Relaxed crystal structures

MgFe4Al (F-43m), relaxed in r2SCAN:
{"group": "F-43m", "cell": {"a": 6.899}, "sites": [["Mg", "4a", 0, 0, 0], ["Fe", "16e", 0.6248, 0.6248, 0.6248], ["Al", "4c", 0.25, 0.25, 0.25]]}

Fe4AlSn (F-43m), relaxed in r2SCAN:
{"group": "F-43m", "cell": {"a": 6.982}, "sites": [["Sn", "4a", 0, 0, 0], ["Fe", "16e", 0.6244, 0.6244, 0.6244], ["Al", "4c", 0.25, 0.25, 0.25]]}
